Relaxed structures from a DFT study of Ta (Im-3m); in uniaxial strain normal to (100)

They can include metastable forms, forms that only their symmetry keeps from distorting, and reference structures, such as a clean host or a free molecule. Many lattices were held, and may come from another functional.

The crystal (Ta), relaxed in r2SCAN with its uniaxial tensile strain held at 1.2% and no other strain:
{"group": "I4/mmm", "cell": {"a": 3.303, "c": 3.343}, "sites": [["Ta", "2a", 0, 0, 0]]}

The crystal (Ta), relaxed in r2SCAN with its uniaxial tensile strain held at 3% and no other strain:
{"group": "I4/mmm", "cell": {"a": 3.303, "c": 3.402}, "sites": [["Ta", "2a", 0, 0, 0]]}

The crystal (Ta), relaxed in r2SCAN with its uniaxial tensile strain held at 6% and no other strain:
{"group": "I4/mmm", "cell": {"a": 3.303, "c": 3.501}, "sites": [["Ta", "2a", 0, 0, 0]]}

The crystal (Ta), relaxed in r2SCAN with its uniaxial tensile strain held at 9% and no other strain:
{"group": "I4/mmm", "cell": {"a": 3.303, "c": 3.6}, "sites": [["Ta", "2a", 0, 0, 0]]}

The crystal (Ta), relaxed in r2SCAN with its uniaxial tensile strain held at 12% and no other strain:
{"group": "I4/mmm", "cell": {"a": 3.303, "c": 3.699}, "sites": [["Ta", "2a", 0, 0, 0]]}

The crystal (Ta), relaxed in r2SCAN with its uniaxial tensile strain held at 15% and no other strain:
{"group": "I4/mmm", "cell": {"a": 3.303, "c": 3.798}, "sites": [["Ta", "2a", 0, 0, 0]]}

The crystal (Ta), relaxed in r2SCAN with its uniaxial tensile strain held at 18% and no other strain:
{"group": "I4/mmm", "cell": {"a": 3.303, "c": 3.897}, "sites": [["Ta", "2a", 0, 0, 0]]}

The crystal (Ta), relaxed in r2SCAN with its uniaxial tensile strain held at 21% and no other strain:
{"group": "I4/mmm", "cell": {"a": 3.303, "c": 3.997}, "sites": [["Ta", "2a", 0, 0, 0]]}

The crystal (Ta), relaxed in r2SCAN with its uniaxial tensile strain held at 24% and no other strain:
{"group": "I4/mmm", "cell": {"a": 3.303, "c": 4.096}, "sites": [["Ta", "2a", 0, 0, 0]]}

The crystal (Ta), relaxed in r2SCAN with its uniaxial tensile strain held at 27% and no other strain:
{"group": "I4/mmm", "cell": {"a": 3.303, "c": 4.195}, "sites": [["Ta", "2a", 0, 0, 0]]}

The crystal (Ta), relaxed in r2SCAN with its uniaxial tensile strain held at 30% and no other strain:
{"group": "I4/mmm", "cell": {"a": 3.303, "c": 4.294}, "sites": [["Ta", "2a", 0, 0, 0]]}

The crystal (Ta), relaxed in r2SCAN with its uniaxial tensile strain held at 33% and no other strain:
{"group": "I4/mmm", "cell": {"a": 3.303, "c": 4.393}, "sites": [["Ta", "2a", 0, 0, 0]]}

The crystal (Ta), relaxed in r2SCAN with its uniaxial tensile strain held at 36% and no other strain:
{"group": "I4/mmm", "cell": {"a": 3.303, "c": 4.492}, "sites": [["Ta", "2a", 0, 0, 0]]}

The crystal (Ta), relaxed in r2SCAN with its uniaxial tensile strain held at 39% and no other strain:
{"group": "I4/mmm", "cell": {"a": 3.303, "c": 4.591}, "sites": [["Ta", "2a", 0, 0, 0]]}

The crystal (Ta), relaxed in r2SCAN with its uniaxial tensile strain held at 42% and no other strain:
{"group": "I4/mmm", "cell": {"a": 3.303, "c": 4.69}, "sites": [["Ta", "2a", 0, 0, 0]]}

The crystal (Ta), relaxed in r2SCAN with its uniaxial tensile strain held at 45% and no other strain:
{"group": "I4/mmm", "cell": {"a": 3.303, "c": 4.789}, "sites": [["Ta", "2a", 0, 0, 0]]}

The crystal (Ta), relaxed in r2SCAN with its uniaxial tensile strain held at 48% and no other strain:
{"group": "I4/mmm", "cell": {"a": 3.303, "c": 4.888}, "sites": [["Ta", "2a", 0, 0, 0]]}

The crystal (Ta), relaxed in r2SCAN with its uniaxial tensile strain held at 51% and no other strain:
{"group": "I4/mmm", "cell": {"a": 3.303, "c": 4.987}, "sites": [["Ta", "2a", 0, 0, 0]]}

The crystal (Ta), relaxed in r2SCAN with its uniaxial tensile strain held at 54% and no other strain:
{"group": "I4/mmm", "cell": {"a": 3.303, "c": 5.086}, "sites": [["Ta", "2a", 0, 0, 0]]}

The crystal (Ta), relaxed in r2SCAN with its uniaxial tensile strain held at 57% and no other strain:
{"group": "I4/mmm", "cell": {"a": 3.303, "c": 5.186}, "sites": [["Ta", "2a", 0, 0, 0]]}

The crystal (Ta), relaxed in r2SCAN with its uniaxial tensile strain held at 60% and no other strain:
{"group": "I4/mmm", "cell": {"a": 3.303, "c": 5.285}, "sites": [["Ta", "2a", 0, 0, 0]]}

The crystal (Ta), relaxed in r2SCAN with its uniaxial tensile strain held at 63% and no other strain:
{"group": "I4/mmm", "cell": {"a": 3.303, "c": 5.384}, "sites": [["Ta", "2a", 0, 0, 0]]}

The crystal (Ta), relaxed in r2SCAN with its uniaxial tensile strain held at 66% and no other strain:
{"group": "I4/mmm", "cell": {"a": 3.303, "c": 5.483}, "sites": [["Ta", "2a", 0, 0, 0]]}

The crystal (Ta), relaxed in r2SCAN with its uniaxial tensile strain held at 69% and no other strain:
{"group": "I4/mmm", "cell": {"a": 3.303, "c": 5.582}, "sites": [["Ta", "2a", 0, 0, 0]]}

The crystal (Ta), relaxed in PBEsol with its uniaxial tensile strain held at 1.2% and no other strain:
{"group": "I4/mmm", "cell": {"a": 3.28, "c": 3.32}, "sites": [["Ta", "2a", 0, 0, 0]]}

The crystal (Ta), relaxed in PBEsol with its uniaxial tensile strain held at 3% and no other strain:
{"group": "I4/mmm", "cell": {"a": 3.28, "c": 3.379}, "sites": [["Ta", "2a", 0, 0, 0]]}

The crystal (Ta), relaxed in PBEsol with its uniaxial tensile strain held at 6% and no other strain:
{"group": "I4/mmm", "cell": {"a": 3.28, "c": 3.477}, "sites": [["Ta", "2a", 0, 0, 0]]}

The crystal (Ta), relaxed in PBEsol with its uniaxial tensile strain held at 9% and no other strain:
{"group": "I4/mmm", "cell": {"a": 3.28, "c": 3.575}, "sites": [["Ta", "2a", 0, 0, 0]]}

The crystal (Ta), relaxed in PBEsol with its uniaxial tensile strain held at 12% and no other strain:
{"group": "I4/mmm", "cell": {"a": 3.28, "c": 3.674}, "sites": [["Ta", "2a", 0, 0, 0]]}

The crystal (Ta), relaxed in PBEsol with its uniaxial tensile strain held at 15% and no other strain:
{"group": "I4/mmm", "cell": {"a": 3.28, "c": 3.772}, "sites": [["Ta", "2a", 0, 0, 0]]}

The crystal (Ta), relaxed in PBEsol with its uniaxial tensile strain held at 18% and no other strain:
{"group": "I4/mmm", "cell": {"a": 3.28, "c": 3.871}, "sites": [["Ta", "2a", 0, 0, 0]]}

The crystal (Ta), relaxed in PBEsol with its uniaxial tensile strain held at 21% and no other strain:
{"group": "I4/mmm", "cell": {"a": 3.28, "c": 3.969}, "sites": [["Ta", "2a", 0, 0, 0]]}

The crystal (Ta), relaxed in PBEsol with its uniaxial tensile strain held at 24% and no other strain:
{"group": "I4/mmm", "cell": {"a": 3.28, "c": 4.067}, "sites": [["Ta", "2a", 0, 0, 0]]}

The crystal (Ta), relaxed in PBEsol with its uniaxial tensile strain held at 27% and no other strain:
{"group": "I4/mmm", "cell": {"a": 3.28, "c": 4.166}, "sites": [["Ta", "2a", 0, 0, 0]]}

The crystal (Ta), relaxed in PBEsol with its uniaxial tensile strain held at 30% and no other strain:
{"group": "I4/mmm", "cell": {"a": 3.28, "c": 4.264}, "sites": [["Ta", "2a", 0, 0, 0]]}

The crystal (Ta), relaxed in PBEsol with its uniaxial tensile strain held at 33% and no other strain:
{"group": "I4/mmm", "cell": {"a": 3.28, "c": 4.363}, "sites": [["Ta", "2a", 0, 0, 0]]}

The crystal (Ta), relaxed in PBEsol with its uniaxial tensile strain held at 36% and no other strain:
{"group": "I4/mmm", "cell": {"a": 3.28, "c": 4.461}, "sites": [["Ta", "2a", 0, 0, 0]]}

The crystal (Ta), relaxed in PBEsol with its uniaxial tensile strain held at 39% and no other strain:
{"group": "I4/mmm", "cell": {"a": 3.28, "c": 4.56}, "sites": [["Ta", "2a", 0, 0, 0]]}

The crystal (Ta), relaxed in PBEsol with its uniaxial tensile strain held at 42% and no other strain:
{"group": "I4/mmm", "cell": {"a": 3.28, "c": 4.658}, "sites": [["Ta", "2a", 0, 0, 0]]}

The crystal (Ta), relaxed in PBEsol with its uniaxial tensile strain held at 45% and no other strain:
{"group": "I4/mmm", "cell": {"a": 3.28, "c": 4.756}, "sites": [["Ta", "2a", 0, 0, 0]]}

The crystal (Ta), relaxed in PBEsol with its uniaxial tensile strain held at 48% and no other strain:
{"group": "I4/mmm", "cell": {"a": 3.28, "c": 4.855}, "sites": [["Ta", "2a", 0, 0, 0]]}

The crystal (Ta), relaxed in PBEsol with its uniaxial tensile strain held at 51% and no other strain:
{"group": "I4/mmm", "cell": {"a": 3.28, "c": 4.953}, "sites": [["Ta", "2a", 0, 0, 0]]}

The crystal (Ta), relaxed in PBEsol with its uniaxial tensile strain held at 54% and no other strain:
{"group": "I4/mmm", "cell": {"a": 3.28, "c": 5.052}, "sites": [["Ta", "2a", 0, 0, 0]]}

The crystal (Ta), relaxed in PBEsol with its uniaxial tensile strain held at 57% and no other strain:
{"group": "I4/mmm", "cell": {"a": 3.28, "c": 5.15}, "sites": [["Ta", "2a", 0, 0, 0]]}

The crystal (Ta), relaxed in PBEsol with its uniaxial tensile strain held at 60% and no other strain:
{"group": "I4/mmm", "cell": {"a": 3.28, "c": 5.248}, "sites": [["Ta", "2a", 0, 0, 0]]}

The crystal (Ta), relaxed in PBEsol with its uniaxial tensile strain held at 63% and no other strain:
{"group": "I4/mmm", "cell": {"a": 3.28, "c": 5.347}, "sites": [["Ta", "2a", 0, 0, 0]]}

The crystal (Ta), relaxed in PBEsol with its uniaxial tensile strain held at 66% and no other strain:
{"group": "I4/mmm", "cell": {"a": 3.28, "c": 5.445}, "sites": [["Ta", "2a", 0, 0, 0]]}

The crystal (Ta), relaxed in PBEsol with its uniaxial tensile strain held at 69% and no other strain:
{"group": "I4/mmm", "cell": {"a": 3.28, "c": 5.544}, "sites": [["Ta", "2a", 0, 0, 0]]}

The crystal (Ta), relaxed in PBEsol with its uniaxial tensile strain held at 72% and no other strain:
{"group": "I4/mmm", "cell": {"a": 3.28, "c": 5.642}, "sites": [["Ta", "2a", 0, 0, 0]]}

The crystal (Ta), relaxed in RPBE with its uniaxial tensile strain held at 1.2% and no other strain:
{"group": "I4/mmm", "cell": {"a": 3.337, "c": 3.377}, "sites": [["Ta", "2a", 0, 0, 0]]}

The crystal (Ta), relaxed in RPBE with its uniaxial tensile strain held at 3% and no other strain:
{"group": "I4/mmm", "cell": {"a": 3.337, "c": 3.438}, "sites": [["Ta", "2a", 0, 0, 0]]}

The crystal (Ta), relaxed in RPBE with its uniaxial tensile strain held at 6% and no other strain:
{"group": "I4/mmm", "cell": {"a": 3.337, "c": 3.538}, "sites": [["Ta", "2a", 0, 0, 0]]}

The crystal (Ta), relaxed in RPBE with its uniaxial tensile strain held at 9% and no other strain:
{"group": "I4/mmm", "cell": {"a": 3.337, "c": 3.638}, "sites": [["Ta", "2a", 0, 0, 0]]}

The crystal (Ta), relaxed in RPBE with its uniaxial tensile strain held at 12% and no other strain:
{"group": "I4/mmm", "cell": {"a": 3.337, "c": 3.738}, "sites": [["Ta", "2a", 0, 0, 0]]}

The crystal (Ta), relaxed in RPBE with its uniaxial tensile strain held at 15% and no other strain:
{"group": "I4/mmm", "cell": {"a": 3.337, "c": 3.838}, "sites": [["Ta", "2a", 0, 0, 0]]}

The crystal (Ta), relaxed in RPBE with its uniaxial tensile strain held at 18% and no other strain:
{"group": "I4/mmm", "cell": {"a": 3.337, "c": 3.938}, "sites": [["Ta", "2a", 0, 0, 0]]}

The crystal (Ta), relaxed in RPBE with its uniaxial tensile strain held at 21% and no other strain:
{"group": "I4/mmm", "cell": {"a": 3.337, "c": 4.038}, "sites": [["Ta", "2a", 0, 0, 0]]}

The crystal (Ta), relaxed in RPBE with its uniaxial tensile strain held at 24% and no other strain:
{"group": "I4/mmm", "cell": {"a": 3.337, "c": 4.138}, "sites": [["Ta", "2a", 0, 0, 0]]}

The crystal (Ta), relaxed in RPBE with its uniaxial tensile strain held at 27% and no other strain:
{"group": "I4/mmm", "cell": {"a": 3.337, "c": 4.239}, "sites": [["Ta", "2a", 0, 0, 0]]}

The crystal (Ta), relaxed in RPBE with its uniaxial tensile strain held at 30% and no other strain:
{"group": "I4/mmm", "cell": {"a": 3.337, "c": 4.339}, "sites": [["Ta", "2a", 0, 0, 0]]}

The crystal (Ta), relaxed in RPBE with its uniaxial tensile strain held at 33% and no other strain:
{"group": "I4/mmm", "cell": {"a": 3.337, "c": 4.439}, "sites": [["Ta", "2a", 0, 0, 0]]}

The crystal (Ta), relaxed in RPBE with its uniaxial tensile strain held at 36% and no other strain:
{"group": "I4/mmm", "cell": {"a": 3.337, "c": 4.539}, "sites": [["Ta", "2a", 0, 0, 0]]}

The crystal (Ta), relaxed in RPBE with its uniaxial tensile strain held at 39% and no other strain:
{"group": "I4/mmm", "cell": {"a": 3.337, "c": 4.639}, "sites": [["Ta", "2a", 0, 0, 0]]}

The crystal (Ta), relaxed in RPBE with its uniaxial tensile strain held at 42% and no other strain:
{"group": "I4/mmm", "cell": {"a": 3.337, "c": 4.739}, "sites": [["Ta", "2a", 0, 0, 0]]}

The crystal (Ta), relaxed in RPBE with its uniaxial tensile strain held at 45% and no other strain:
{"group": "I4/mmm", "cell": {"a": 3.337, "c": 4.839}, "sites": [["Ta", "2a", 0, 0, 0]]}

The crystal (Ta), relaxed in RPBE with its uniaxial tensile strain held at 48% and no other strain:
{"group": "I4/mmm", "cell": {"a": 3.337, "c": 4.939}, "sites": [["Ta", "2a", 0, 0, 0]]}

The crystal (Ta), relaxed in RPBE with its uniaxial tensile strain held at 51% and no other strain:
{"group": "I4/mmm", "cell": {"a": 3.337, "c": 5.04}, "sites": [["Ta", "2a", 0, 0, 0]]}

The crystal (Ta), relaxed in RPBE with its uniaxial tensile strain held at 54% and no other strain:
{"group": "I4/mmm", "cell": {"a": 3.337, "c": 5.14}, "sites": [["Ta", "2a", 0, 0, 0]]}

The crystal (Ta), relaxed in RPBE with its uniaxial tensile strain held at 57% and no other strain:
{"group": "I4/mmm", "cell": {"a": 3.337, "c": 5.24}, "sites": [["Ta", "2a", 0, 0, 0]]}

The crystal (Ta), relaxed in RPBE with its uniaxial tensile strain held at 60% and no other strain:
{"group": "I4/mmm", "cell": {"a": 3.337, "c": 5.34}, "sites": [["Ta", "2a", 0, 0, 0]]}

The crystal (Ta), relaxed in RPBE with its uniaxial tensile strain held at 63% and no other strain:
{"group": "I4/mmm", "cell": {"a": 3.337, "c": 5.44}, "sites": [["Ta", "2a", 0, 0, 0]]}

The crystal (Ta), relaxed in RPBE with its uniaxial tensile strain held at 66% and no other strain:
{"group": "I4/mmm", "cell": {"a": 3.337, "c": 5.54}, "sites": [["Ta", "2a", 0, 0, 0]]}

The crystal (Ta), relaxed in RPBE with its uniaxial tensile strain held at 69% and no other strain:
{"group": "I4/mmm", "cell": {"a": 3.337, "c": 5.64}, "sites": [["Ta", "2a", 0, 0, 0]]}
